Relaxed point defects in Ga4SiSb2Te (I-42m)

Each is one defect in a periodic cell, named by the atoms that it adds and removes. Nearby atoms may have rearranged, and its site needn't be the most stable one. Unless it was free, the lattice is the bulk crystal's, which may come from another functional.

One interstitial Si atom (Ga24Sb12Si7Te6, charge +1, atomic moments summing to 0.5 μB), loosely relaxed in r2SCAN:
49
Lattice="3.0112 -9.0337 -6.0252 3.0112 9.0337 -6.0252 9.0337 -3.0112 6.0252" pbc="T T T"
Sb 6.008 -3.035 -9.05
Sb 9.049 -0.051 -9.048
Ga 7.684 -1.667 -7.469
Ga 4.41 1.647 -7.515
Ga 4.582 -4.546 -7.248
Si 9.043 -3.063 -6.056
Si 3.065 -3.029 -6.127
Te 6.049 0.003 -6.058
Te 12.046 -0.052 -6.02
Te 6.206 -6.197 -5.93
Ga 13.717 -4.359 -4.66
Ga 4.381 -7.739 -4.554
Ga 4.4 -1.665 -4.63
Ga 10.374 -1.715 -4.589
Ga 7.698 1.657 -4.605
Ga 4.358 4.344 -4.633
Ga 7.753 -4.392 -4.53
Sb 3.036 -6.035 -3.069
Sb 6.033 -3.032 -3.055
Sb 3.026 -0.025 -3.065
Sb 9.042 -0.022 -3.075
Sb 6.02 3.009 -3.08
Sb 9.106 -6.063 -2.953
Sb 12.04 -3.06 -2.999
Si 12.073 -6.088 -2.855
Ga 10.726 1.331 -1.577
Ga 10.662 -10.713 -1.467
Ga 4.678 -4.684 -1.496
Ga 1.374 -1.39 -1.515
Ga 7.357 -1.328 -1.52
Ga 4.735 1.301 -1.534
Ga 7.359 4.671 -1.543
Ga 7.381 -7.443 -1.445
Ga 10.573 -4.528 -1.226
Te 9.049 3.006 -0.157
Si 0.05 0.001 -0.071
Si 12.045 -0.004 -0.077
Si 6.042 -6.025 -0.039
Te 3.014 -3.026 -0.041
Si 6.026 -0.026 -0.044
Te 8.92 -2.868 0.066
Ga 10.723 -7.394 1.388
Ga 7.37 -4.676 1.444
Ga 4.67 -1.373 1.423
Ga 7.416 1.343 1.372
Ga 10.733 -1.314 1.457
Sb 9.067 -6.031 2.928
Sb 6.022 -3.018 2.97
Sb 9.077 0.018 3.063

One interstitial Si atom (Ga24Sb12Si7Te6, charge -1, atomic moments summing to 0.5 μB), loosely relaxed in r2SCAN:
49
Lattice="3.0112 -9.0337 -6.0252 3.0112 9.0337 -6.0252 9.0337 -3.0112 6.0252" pbc="T T T"
Si 6.037 0.014 -12.006
Sb 6.067 -3.04 -8.988
Sb 9.027 -0.071 -9.009
Ga 3.911 2.044 -7.807
Te 6.047 0.627 -7.558
Ga 4.362 -4.368 -7.48
Ga 7.683 -1.747 -7.32
Si 3.073 -2.895 -6.067
Te 6.029 -6.025 -6.02
Si 9.062 -3.154 -6.004
Si 8.954 2.881 -5.954
Te 6.011 6.017 -5.998
Si 2.962 3.088 -5.918
Si 6.521 -0.534 -5.423
Ga 10.272 -1.616 -4.654
Ga 4.524 -1.623 -4.606
Ga 4.338 -7.645 -4.49
Ga 7.662 -4.404 -4.496
Ga 13.753 -4.319 -4.452
Ga 7.68 1.406 -4.504
Ga 4.425 4.344 -4.496
Sb 2.92 -5.778 -3.152
Sb 11.901 -2.949 -3.144
Sb 9.031 -6.065 -2.973
Sb 3.067 -0.043 -3.023
Sb 6.082 2.933 -3.014
Sb 11.996 3.056 -2.984
Sb 9.014 6.02 -2.985
Sb 5.994 -3.094 -2.926
Sb 9.143 -0.015 -2.88
Ga 7.33 -7.403 -1.452
Ga 10.697 -4.615 -1.497
Ga 7.399 -1.393 -1.451
Ga 10.671 -10.705 -1.412
Ga 4.625 -4.749 -1.377
Ga 1.367 -1.322 -1.45
Ga 4.678 1.346 -1.447
Ga 7.415 4.584 -1.433
Ga 10.701 1.422 -1.325
Te 9.008 -9.006 -0.002
Te 9.016 -3.054 0.034
Si 6.042 -0.023 -0.003
Te 9.041 3.033 0.065
Ga 10.606 -7.154 1.334
Ga 7.289 -4.703 1.475
Ga 4.679 -1.351 1.476
Ga 10.686 -1.408 1.497
Ga 7.381 1.328 1.483
Sb 9.031 -0.036 3.045

One interstitial Si atom (Ga24Sb12Si7Te6, charge -3, atomic moments summing to 0.4 μB), loosely relaxed in r2SCAN:
49
Lattice="3.0112 -9.0337 -6.0252 3.0112 9.0337 -6.0252 9.0337 -3.0112 6.0252" pbc="T T T"
Si 6.016 -0.163 -11.913
Sb 9.038 0.022 -8.982
Sb 5.922 2.958 -8.975
Sb 6.299 -3.025 -8.69
Ga 4.483 -4.573 -7.467
Ga 7.849 -1.571 -7.218
Ga 4.113 2.059 -6.935
Si 3.163 -3.13 -6.143
Te 6.134 -6.158 -5.974
Te 6.056 0.05 -6.029
Si 9.143 -3.051 -5.924
Te 12.023 -0.01 -5.941
Ga 4.412 -1.696 -4.66
Ga 7.706 1.619 -4.568
Ga 4.259 4.461 -4.593
Ga 4.314 -7.705 -4.502
Ga 7.737 -4.432 -4.536
Ga 10.566 -1.807 -4.462
Ga 13.91 -4.431 -4.171
Sb 5.906 2.966 -3.166
Sb 9.031 -0.114 -3.072
Sb 2.993 -0.028 -3.112
Sb 9.048 -6.161 -3.039
Sb 6.03 -3.051 -3.037
Sb 12.261 -2.878 -2.788
Ga 11.404 -5.303 -2.255
Ga 10.611 1.426 -1.688
Ga 7.134 4.741 -1.684
Ga 4.644 -4.716 -1.504
Ga 1.324 -1.362 -1.488
Ga 4.683 1.291 -1.526
Ga 7.389 -7.351 -1.399
Ga 7.404 -1.445 -1.433
Ga 10.535 -10.935 -1.222
Te 9.306 3.587 -0.795
Te 9.073 -3.046 -0.079
Si 6.074 -0.014 -0.077
Si 6.018 -5.991 0.023
Te 2.997 -3.008 -0.019
Si 11.151 0.799 0.573
Ga 10.823 -7.369 1.402
Ga 7.378 -4.562 1.417
Ga 4.654 -1.228 1.402
Ga 10.457 -1.345 1.529
Ga 7.432 1.176 1.511
Si 9.513 2.416 1.539
Sb 9.096 -6.005 2.86
Sb 5.918 -2.93 2.932
Sb 8.861 -0.25 3.312

One interstitial Ga atom (Ga25Sb12Si6Te6, charge +3), relaxed in r2SCAN:
49
Lattice="3.0112 -9.0337 -6.0252 3.0112 9.0337 -6.0252 9.0337 -3.0112 6.0252" pbc="T T T"
Sb 6.144 -3 -8.985
Ga 4.373 1.671 -7.567
Ga 4.413 -4.432 -7.442
Ga 7.689 -1.433 -7.353
Te 6.044 -6.064 -6.024
Si 8.963 -2.962 -6.001
Te 12.025 0.011 -6.009
Te 5.952 0.102 -5.982
Ga 7.675 -4.399 -4.566
Ga 13.731 -4.329 -4.576
Ga 4.404 -1.717 -4.576
Ga 10.401 -1.661 -4.573
Ga 4.521 4.351 -4.554
Ga 4.359 -7.647 -4.539
Ga 7.739 1.656 -4.549
Sb 6.023 -8.997 -3.033
Sb 3.027 -5.972 -3.003
Sb 9.052 -6.042 -3.03
Sb 6.037 -3.055 -3.022
Sb 12.022 -3.027 -3.005
Sb 3.068 -0.07 -3.01
Sb 9.025 -0.061 -3.008
Sb 6.076 2.97 -2.986
Ga 7.236 4.856 -1.583
Ga 7.387 -7.368 -1.467
Ga 10.692 -4.703 -1.479
Ga 1.387 -1.371 -1.46
Ga 7.374 -1.416 -1.466
Ga 4.674 1.337 -1.457
Ga 10.633 1.406 -1.548
Ga 4.691 -4.668 -1.438
Ga 10.554 -10.764 -1.327
Te 8.938 3.111 -0.096
Si 6.047 -6.027 -0.002
Si 12.047 -6.033 -0.018
Te 9.031 -3.068 -0.045
Te 3.032 -3.01 -0.021
Si 6.011 -0.058 -0.039
Si 0.068 0.018 -0.015
Si 11.993 0.026 0.062
Ga 7.315 1.331 1.413
Ga 10.692 -7.386 1.453
Ga 7.392 -4.692 1.464
Ga 10.684 -1.535 1.455
Ga 4.641 -1.349 1.458
Ga 10.568 1.499 1.476
Sb 9.074 -6.004 3.007
Sb 6.034 -2.991 2.959
Sb 9.005 -0.105 3.001

One interstitial Ga atom (Ga25Sb12Si6Te6, charge +1), relaxed in r2SCAN:
49
Lattice="3.0112 -9.0337 -6.0252 3.0112 9.0337 -6.0252 9.0337 -3.0112 6.0252" pbc="T T T"
Sb 6.072 -3.011 -9.057
Ga 7.711 -1.641 -7.474
Ga 4.429 1.663 -7.485
Ga 4.508 -4.471 -7.382
Si 3.044 -3.031 -6.065
Si 3.024 2.989 -6.053
Te 6.141 -6.109 -5.99
Si 9.054 -3.024 -6.041
Te 6.046 -0.009 -6.041
Ga 4.413 -7.7 -4.566
Ga 7.721 -4.373 -4.57
Ga 13.791 -4.282 -4.621
Ga 4.393 -1.679 -4.596
Ga 10.391 -1.651 -4.591
Ga 7.688 1.648 -4.585
Ga 4.379 4.338 -4.595
Ga 12.065 -6.034 -3.072
Sb 6.037 -3.042 -3.052
Sb 3.024 -0.035 -3.059
Sb 6.053 -9.063 -3.031
Sb 9.041 -6.054 -3.011
Sb 3.049 -6.036 -3.05
Sb 12.056 -2.978 -3.015
Sb 9.038 -0.009 -3.04
Sb 6.028 2.993 -3.04
Ga 10.683 -10.707 -1.479
Ga 7.38 -7.425 -1.451
Ga 4.69 -4.687 -1.486
Ga 1.388 -1.391 -1.501
Ga 7.373 -1.374 -1.511
Ga 4.692 1.309 -1.511
Ga 10.729 1.32 -1.512
Ga 7.363 4.663 -1.497
Ga 10.618 -4.58 -1.351
Si 5.981 -0.086 -0.063
Si 0.085 0.037 -0.078
Te 9.039 2.998 -0.077
Te 9.051 -9.06 -0.019
Si 6.037 -6.039 -0.022
Te 3.013 -3.051 -0.036
Te 8.958 -2.963 0.037
Ga 10.712 -7.404 1.426
Ga 4.651 -1.417 1.435
Ga 10.711 -1.374 1.438
Ga 7.322 1.242 1.404
Ga 7.369 -4.702 1.466
Sb 9.062 -6.039 2.973
Sb 6.031 -3.036 2.992
Sb 9.073 -0.034 3.014

One interstitial Ga atom (Ga25Sb12Si6Te6, charge +2, atomic moments summing to 0.6 μB), loosely relaxed in r2SCAN:
49
Lattice="3.0112 -9.0337 -6.0252 3.0112 9.0337 -6.0252 9.0337 -3.0112 6.0252" pbc="T T T"
Sb 6.122 -2.978 -8.983
Ga 4.4 1.651 -7.529
Ga 4.4 -4.414 -7.444
Ga 7.721 -1.493 -7.378
Te 6.039 -6.051 -6.024
Si 8.995 -2.983 -6.002
Te 12.03 0 -6.013
Te 5.986 0.051 -5.996
Ga 7.675 -4.391 -4.563
Ga 4.387 -1.705 -4.572
Ga 10.401 -1.661 -4.561
Ga 7.716 1.656 -4.556
Ga 4.488 4.373 -4.578
Ga 4.362 -7.653 -4.539
Ga 13.725 -4.317 -4.544
Sb 6.035 -9.001 -3.028
Sb 3.024 -5.988 -3.007
Sb 9.046 -6.034 -3.023
Sb 6.036 -3.037 -3.023
Sb 12.032 -3.014 -2.998
Sb 3.052 -0.052 -3.015
Sb 9.026 -0.035 -3.02
Sb 6.044 2.978 -3.011
Ga 7.247 4.798 -1.56
Ga 7.389 -7.367 -1.462
Ga 4.69 -4.666 -1.452
Ga 10.7 -4.699 -1.476
Ga 1.372 -1.354 -1.461
Ga 7.376 -1.386 -1.474
Ga 4.669 1.344 -1.465
Ga 10.674 1.372 -1.547
Ga 10.576 -10.774 -1.354
Te 8.956 3.101 -0.084
Si 6.037 -6.024 -0.003
Si 12.045 -6.037 -0.012
Te 9.021 -3.06 -0.045
Te 3.038 -2.996 -0.026
Si 0.049 0.01 0.005
Si 6.014 -0.036 -0.035
Si 12.026 -0.003 0.016
Ga 7.325 1.329 1.441
Ga 10.688 -7.385 1.46
Ga 7.38 -4.68 1.461
Ga 10.672 -1.502 1.451
Ga 4.653 -1.342 1.456
Ga 10.574 1.477 1.461
Sb 9.059 -5.996 3.003
Sb 6.008 -3.006 2.973
Sb 8.987 -0.098 3.037

Te in place of one Ga atom (Ga23Sb12Si6Te7, charge +1), loosely relaxed in r2SCAN:
48
Lattice="3.0112 -9.0337 -6.0252 3.0112 9.0337 -6.0252 9.0337 -3.0112 6.0252" pbc="T T T"
Sb 5.99 -2.984 -9.106
Sb 9.063 -0.192 -8.893
Sb 5.847 3.028 -8.902
Ga 4.388 -4.317 -7.522
Ga 7.569 -1.769 -7.387
Ga 4.27 1.532 -7.391
Te 6.426 -5.605 -6.38
Te 6.001 5.988 -6.051
Si 3.051 -2.993 -6.025
Si 9.123 -2.963 -5.995
Te 6.014 -0.011 -5.984
Te 4.365 -7.691 -4.576
Ga 10.427 -1.573 -4.564
Ga 7.716 1.655 -4.576
Ga 4.358 4.343 -4.552
Ga 13.578 -4.411 -4.548
Ga 7.788 -4.275 -4.523
Ga 4.358 -1.651 -4.521
Sb 6.075 3.013 -3.069
Sb 9.035 -6.039 -3.03
Sb 6.033 -3.019 -3.02
Sb 11.977 -3.035 -3.008
Sb 3.016 0.024 -2.986
Sb 9.023 0.002 -3.003
Sb 12.034 3.014 -3.006
Sb 9.03 6.014 -3.014
Ga 10.667 -10.643 -1.487
Ga 7.392 -7.364 -1.476
Ga 4.702 -4.68 -1.468
Ga 1.37 -1.364 -1.467
Ga 10.68 1.342 -1.452
Ga 4.72 1.398 -1.503
Ga 7.368 4.661 -1.459
Ga 10.65 -4.699 -1.426
Ga 7.359 -1.366 -1.443
Si 11.861 5.882 -0.062
Te 9.056 -8.997 -0.005
Si 6.039 -6.041 -0.016
Te 9.024 -3.009 0.005
Si 6.006 0.013 -0.01
Si 12.015 -0.008 0.026
Te 8.998 2.972 -0.02
Ga 10.685 -7.335 1.43
Ga 7.382 -4.663 1.446
Ga 4.663 -1.397 1.408
Ga 10.667 -1.367 1.486
Ga 7.372 1.331 1.465
Sb 9.046 0.018 3.025

Te in place of one Ga atom (Ga23Sb12Si6Te7, charge +2, atomic moments summing to 0.6 μB), relaxed in r2SCAN:
48
Lattice="3.0112 -9.0337 -6.0252 3.0112 9.0337 -6.0252 9.0337 -3.0112 6.0252" pbc="T T T"
Sb 6.017 -3.003 -9.084
Sb 9.099 -0.167 -8.903
Sb 5.857 3.06 -8.897
Ga 4.336 -4.313 -7.533
Ga 7.573 -1.727 -7.399
Ga 4.278 1.535 -7.4
Te 6.323 -5.708 -6.319
Si 3.023 -2.989 -6.029
Si 9.105 -2.965 -6.022
Te 6.009 -0.011 -5.987
Si 9.046 2.997 -6.02
Te 6.011 5.991 -6.041
Te 4.376 -7.674 -4.568
Ga 7.705 1.644 -4.565
Ga 4.369 4.34 -4.562
Ga 13.592 -4.418 -4.527
Ga 7.761 -4.278 -4.524
Ga 4.348 -1.655 -4.534
Ga 10.399 -1.599 -4.544
Sb 6.076 3.035 -3.053
Sb 9.032 -6.036 -3.039
Sb 6.02 -3.009 -3.024
Sb 11.983 -3.036 -3.006
Sb 3.015 0.02 -3.003
Sb 9.025 0.004 -2.997
Sb 12.036 3.019 -3.001
Ga 10.668 -10.638 -1.483
Ga 7.401 -7.345 -1.456
Ga 4.718 -4.666 -1.451
Ga 1.394 -1.372 -1.469
Ga 7.373 -1.372 -1.454
Ga 10.687 1.346 -1.457
Ga 4.738 1.361 -1.521
Ga 7.387 4.674 -1.46
Ga 10.638 -4.689 -1.435
Si 11.889 5.884 -0.068
Te 9.035 -9.019 -0.003
Te 9.024 -3.01 0.001
Si 6.028 0.006 -0.015
Si 12.022 -0.004 0.017
Te 9.012 2.988 -0.018
Ga 10.661 -7.339 1.42
Ga 4.685 -1.398 1.4
Ga 7.389 -4.66 1.451
Ga 10.672 -1.371 1.471
Ga 7.373 1.341 1.461
Sb 6.032 -3.015 3.011
Sb 9.041 0.01 3.005

Ga in place of one Te atom (Ga25Sb12Si6Te5, charge +1, atomic moments summing to 1.1 μB), loosely relaxed in r2SCAN:
48
Lattice="3.0112 -9.0337 -6.0252 3.0112 9.0337 -6.0252 9.0337 -3.0112 6.0252" pbc="T T T"
Sb 6.015 -2.997 -9.022
Sb 9.019 0.023 -9.018
Sb 6.021 3.006 -9.029
Ga 4.367 -4.382 -7.493
Ga 7.675 -1.647 -7.499
Ga 4.433 1.59 -7.461
Te 6.02 -6.026 -6.033
Si 3.024 -3.009 -6.049
Si 9 -2.991 -5.982
Si 3.029 2.97 -6.001
Si 9.03 3 -6.023
Te 6.019 6.012 -6.021
Ga 5.96 0.097 -5.912
Ga 4.444 -1.612 -4.671
Ga 7.639 1.589 -4.656
Ga 4.362 -7.669 -4.571
Ga 13.695 -4.369 -4.589
Ga 10.402 -1.627 -4.568
Ga 4.383 4.351 -4.563
Ga 7.655 -4.375 -4.54
Sb 3.036 -0.023 -3.059
Sb 9.041 -6.02 -3.024
Sb 5.997 -2.996 -3.037
Sb 12.057 -3.001 -3.013
Sb 9.02 0.001 -3.028
Sb 6.022 2.98 -3.031
Sb 9.027 6.032 -3.006
Ga 10.703 -10.684 -1.456
Ga 7.397 -7.365 -1.458
Ga 4.671 -4.68 -1.46
Ga 10.699 -4.663 -1.472
Ga 1.376 -1.365 -1.462
Ga 7.374 -1.371 -1.462
Ga 4.647 1.349 -1.465
Ga 10.709 1.336 -1.486
Ga 7.364 4.674 -1.485
Te 9.05 -9.029 -0.008
Te 9.017 -3.025 -0.011
Si 0.017 -0.002 -0.012
Si 6.012 0.002 -0.013
Te 9.032 3.004 -0.002
Ga 10.697 -7.366 1.465
Ga 7.368 -4.673 1.481
Ga 4.66 -1.367 1.456
Ga 10.673 -1.38 1.467
Ga 7.368 1.351 1.454
Sb 9.043 -6.023 3.011
Sb 9.031 -0.004 2.997

Ga in place of one Te atom (Ga25Sb12Si6Te5, charge +3), relaxed in r2SCAN:
48
Lattice="3.0112 -9.0337 -6.0252 3.0112 9.0337 -6.0252 9.0337 -3.0112 6.0252" pbc="T T T"
Sb 6.002 -3.034 -9.066
Ga 7.933 -1.919 -7.74
Ga 4.201 1.815 -7.734
Ga 4.38 -4.399 -7.498
Te 5.998 -6.02 -6.018
Si 9.062 -3.095 -6.018
Si 3.023 2.944 -5.964
Te 6.04 5.996 -6.028
Ga 5.119 0.845 -5.168
Ga 10.415 -1.641 -4.663
Ga 4.364 -7.703 -4.576
Ga 7.65 -4.402 -4.568
Ga 13.73 -4.382 -4.62
Ga 4.383 4.384 -4.584
Ga 4.224 -1.815 -4.452
Ga 7.836 1.809 -4.415
Sb 12.027 -3.032 -3.079
Sb 6.035 -9.011 -3.017
Sb 3.05 -5.998 -3.047
Sb 9.025 -6.023 -3.029
Sb 6.048 -3.002 -3.017
Sb 9.018 -0.073 -3.05
Sb 2.989 0.014 -3.012
Sb 5.97 2.997 -2.986
Ga 10.706 -10.709 -1.488
Ga 4.669 -4.658 -1.461
Ga 10.653 -4.638 -1.498
Ga 10.735 1.304 -1.537
Ga 7.421 -7.399 -1.449
Ga 1.333 -1.461 -1.424
Ga 7.363 -1.353 -1.436
Ga 4.633 1.346 -1.386
Ga 7.511 4.621 -1.443
Si 12.03 -6.015 -0.097
Te 9.062 -9.051 -0.042
Si 6.037 -6.021 -0.044
Te 9.011 -3.021 -0.028
Si 0.025 0.003 -0.034
Si 6.019 -0.009 0.017
Te 9.093 2.925 -0.012
Ga 10.696 -7.382 1.407
Ga 7.384 -4.667 1.452
Ga 4.659 -1.367 1.468
Ga 10.599 -1.392 1.461
Ga 7.366 1.356 1.467
Sb 9.054 -6.048 2.96
Sb 6.038 -3.02 2.985
Sb 9.012 0.003 3.006

Ga in place of one Te atom (Ga25Sb12Si6Te5, charge -1, atomic moments summing to 1.1 μB), relaxed in r2SCAN:
48
Lattice="3.0112 -9.0337 -6.0252 3.0112 9.0337 -6.0252 9.0337 -3.0112 6.0252" pbc="T T T"
Sb 6.035 -2.972 -8.977
Sb 9.011 -0.008 -9.024
Sb 5.997 3.01 -9.013
Ga 4.344 -4.35 -7.472
Ga 7.589 -1.513 -7.355
Ga 4.493 1.587 -7.351
Te 6.008 -6.034 -6.04
Si 3.001 -3.011 -5.989
Si 8.994 -2.995 -6.019
Si 15.041 -3.016 -6.003
Ga 5.987 -0.02 -5.964
Te 12.02 0 -6.02
Si 3.019 2.988 -5.997
Si 9.02 3.011 -6.029
Te 6.003 6.019 -6.023
Ga 4.476 -1.536 -4.759
Ga 7.571 1.564 -4.759
Ga 7.648 -4.361 -4.553
Ga 4.352 -7.667 -4.544
Ga 13.678 -4.37 -4.53
Ga 10.373 -1.67 -4.544
Ga 4.345 4.372 -4.528
Sb 5.96 -2.985 -3.064
Sb 3.01 -0.06 -3.055
Sb 8.989 0.021 -3.058
Sb 6.031 2.975 -3.054
Sb 9.034 -6.019 -3.029
Sb 12.065 -2.975 -2.955
Sb 12.031 3.01 -3
Sb 9.021 6.028 -3.016
Ga 7.367 -7.364 -1.478
Ga 4.682 -4.663 -1.48
Ga 10.702 -4.683 -1.46
Ga 7.356 -1.369 -1.497
Ga 1.349 -1.344 -1.451
Ga 4.638 1.337 -1.5
Ga 10.683 1.313 -1.481
Ga 7.334 4.673 -1.487
Ga 10.672 -10.686 -1.435
Te 9.014 -3.01 -0.017
Si 6.008 -0.002 -0.026
Te 9.023 3.013 -0.003
Ga 7.366 1.345 1.45
Ga 10.674 -7.378 1.469
Ga 7.365 -4.674 1.462
Ga 10.676 -1.377 1.48
Ga 4.647 -1.349 1.455
Sb 9.021 -0.003 3.019

Ga in place of one Te atom (Ga25Sb12Si6Te5, charge +2, atomic moments summing to 0.5 μB), relaxed in r2SCAN:
48
Lattice="3.0112 -9.0337 -6.0252 3.0112 9.0337 -6.0252 9.0337 -3.0112 6.0252" pbc="T T T"
Sb 6.026 -2.978 -8.998
Ga 4.38 -4.383 -7.488
Ga 7.723 -1.621 -7.506
Ga 4.419 1.691 -7.489
Si 3.029 -3.007 -6.057
Te 6.018 -6.028 -6.036
Si 9.01 -3.008 -5.99
Ga 5.948 -0.02 -5.962
Si 3.016 2.969 -5.959
Te 6.007 6.013 -6.021
Ga 4.365 -7.671 -4.58
Ga 7.66 -4.391 -4.554
Ga 13.699 -4.373 -4.583
Ga 4.427 -1.621 -4.634
Ga 10.41 -1.628 -4.587
Ga 7.698 1.672 -4.595
Ga 4.381 4.371 -4.554
Sb 6.031 -8.997 -3.01
Sb 3.022 -6.002 -3.027
Sb 9.064 -6.014 -3.034
Sb 6.011 -3.006 -3.043
Sb 12.076 -2.983 -2.986
Sb 3.012 -0.042 -3.041
Sb 9 -0.035 -3.032
Sb 5.994 2.964 -3.023
Sb 12.041 3 -3.017
Ga 10.698 -10.676 -1.452
Ga 7.416 -7.355 -1.473
Ga 4.648 -4.651 -1.464
Ga 10.706 -4.653 -1.469
Ga 10.703 1.328 -1.496
Ga 7.391 4.657 -1.493
Ga 1.353 -1.378 -1.445
Ga 7.364 -1.397 -1.443
Ga 4.626 1.332 -1.449
Te 9.04 -9.025 -0.014
Si 6.01 -6.023 -0.041
Te 9.011 -3.04 -0.009
Si 0.003 0.002 -0.006
Si 6.013 -0.002 -0.013
Te 9.041 2.995 0.006
Ga 10.682 -7.355 1.448
Ga 4.655 -1.373 1.442
Ga 7.379 1.341 1.447
Ga 7.356 -4.676 1.493
Ga 10.657 -1.404 1.479
Sb 6.008 -2.993 3.011
Sb 9.035 -0.004 3.003

Sb in place of one Si atom (Ga64Sb33Si15Te16, charge +1), relaxed in r2SCAN:
128
Lattice="12.0449 12.0449 0 -12.0449 12.0449 0 0 12.0449 12.0503" pbc="T T T"
Si 0.001 6.04 0.001
Si 6.022 6.025 0.005
Te -3.011 9.023 0.003
Te 3.008 9.024 0
Si -6.007 12.046 0.001
Si 6.003 12.046 0
Te -3.012 15.047 0.002
Te 3.01 15.046 -0.001
Te 9.008 15.075 0.016
Te 3.038 21.043 0.007
Sb -0.002 24.081 0.006
Ga 4.666 16.713 1.45
Ga -1.355 4.694 1.462
Ga -4.672 7.373 1.457
Ga 1.357 7.381 1.47
Ga -7.355 10.69 1.46
Ga -1.355 10.692 1.46
Ga 4.656 10.687 1.465
Ga -4.666 13.401 1.469
Ga 1.351 13.395 1.46
Ga 7.352 13.396 1.459
Ga -7.365 16.725 1.479
Ga -1.36 16.703 1.466
Ga -4.682 19.405 1.483
Ga 1.35 19.396 1.457
Ga -10.561 13.535 1.587
Ga -1.496 22.599 1.595
Sb 3.007 6.028 3.018
Sb -6.014 9.028 3.016
Sb 0.005 9.04 3.011
Sb 6.022 9.037 3.014
Sb -3.014 12.047 3.01
Sb 3.001 12.047 3.013
Sb -6.016 15.057 3.017
Sb 0.004 15.052 3.01
Sb 6.023 15.065 3.01
Sb 12.028 15.099 3.05
Sb -3.017 18.059 3.018
Sb 3.012 18.066 3.011
Sb 9.022 18.075 3.017
Sb 0.019 21.037 3.047
Sb 3.046 24.075 3.046
Sb 8.985 12.066 3.051
Ga -1.653 7.685 4.558
Ga -4.363 10.392 4.556
Ga 1.66 10.384 4.557
Ga -7.659 13.709 4.587
Ga -1.661 13.705 4.558
Ga 4.363 13.702 4.555
Ga -10.379 16.43 4.583
Ga -4.369 16.41 4.564
Ga 1.654 16.407 4.553
Ga 7.68 16.408 4.561
Ga -7.672 19.722 4.565
Ga -1.667 19.701 4.585
Ga 4.363 19.725 4.565
Ga -4.388 22.421 4.584
Ga 1.649 22.44 4.581
Ga -1.65 25.739 4.589
Si -3.016 9.035 6.019
Si 3.013 9.034 6.018
Te -0.002 12.037 6.019
Te 6.019 12.045 6.024
Si -9.034 15.059 6.031
Si -3.013 15.061 6.021
Si 3.011 15.061 6.017
Si 9.029 15.06 6.031
Te -6.022 18.059 6.029
Te 0.005 18.059 6.025
Te 6.02 18.059 6.025
Te 12.04 18.061 6.026
Si -3.015 21.077 6.031
Si 3.01 21.08 6.029
Te -0.001 24.082 6.034
Te 6.023 24.08 6.028
Ga -1.653 10.391 7.467
Ga -4.387 13.711 7.467
Ga 1.649 13.694 7.462
Ga -7.678 16.408 7.488
Ga -1.665 16.428 7.469
Ga 4.361 16.407 7.488
Ga -10.377 19.701 7.465
Ga -4.369 19.721 7.489
Ga 1.652 19.728 7.493
Ga 7.676 19.724 7.486
Ga -7.66 22.422 7.467
Ga -1.661 22.427 7.492
Ga 4.36 22.434 7.491
Ga -4.364 25.742 7.495
Ga 1.658 25.75 7.493
Ga -1.657 28.451 7.492
Sb 3.055 12.065 9.003
Sb 0.017 15.096 9.005
Sb 6.021 15.064 9.038
Sb -9.029 18.059 9.034
Sb -3.004 18.073 9.038
Sb 3.02 18.074 9.037
Sb 9.03 18.064 9.038
Sb 12.026 21.037 9.004
Sb -6.021 21.083 9.037
Sb -0.005 21.085 9.041
Sb 6.011 21.074 9.038
Sb -3.003 24.088 9.04
Sb 3.013 24.092 9.038
Sb 8.999 24.075 9.006
Sb -0.008 27.098 9.04
Sb 6.013 27.103 9.038
Ga -1.484 13.532 10.466
Ga -10.554 22.602 10.46
Ga -4.678 16.726 10.573
Ga 1.356 16.736 10.592
Ga -7.363 19.406 10.565
Ga -1.354 19.428 10.584
Ga 4.668 19.42 10.595
Ga -4.657 22.731 10.589
Ga 1.355 22.738 10.589
Ga 7.353 22.737 10.59
Ga -7.352 25.441 10.589
Ga -1.354 25.441 10.588
Ga 4.661 25.446 10.581
Ga 1.358 28.748 10.583
Ga -4.667 28.756 10.599
Ga -1.354 31.442 10.59
Te 3.04 15.075 12.038
Si -6.023 18.07 12.044
Te 9.006 21.044 12.045
Si -0.001 24.091 12.049
Si -0.003 30.095 12.049
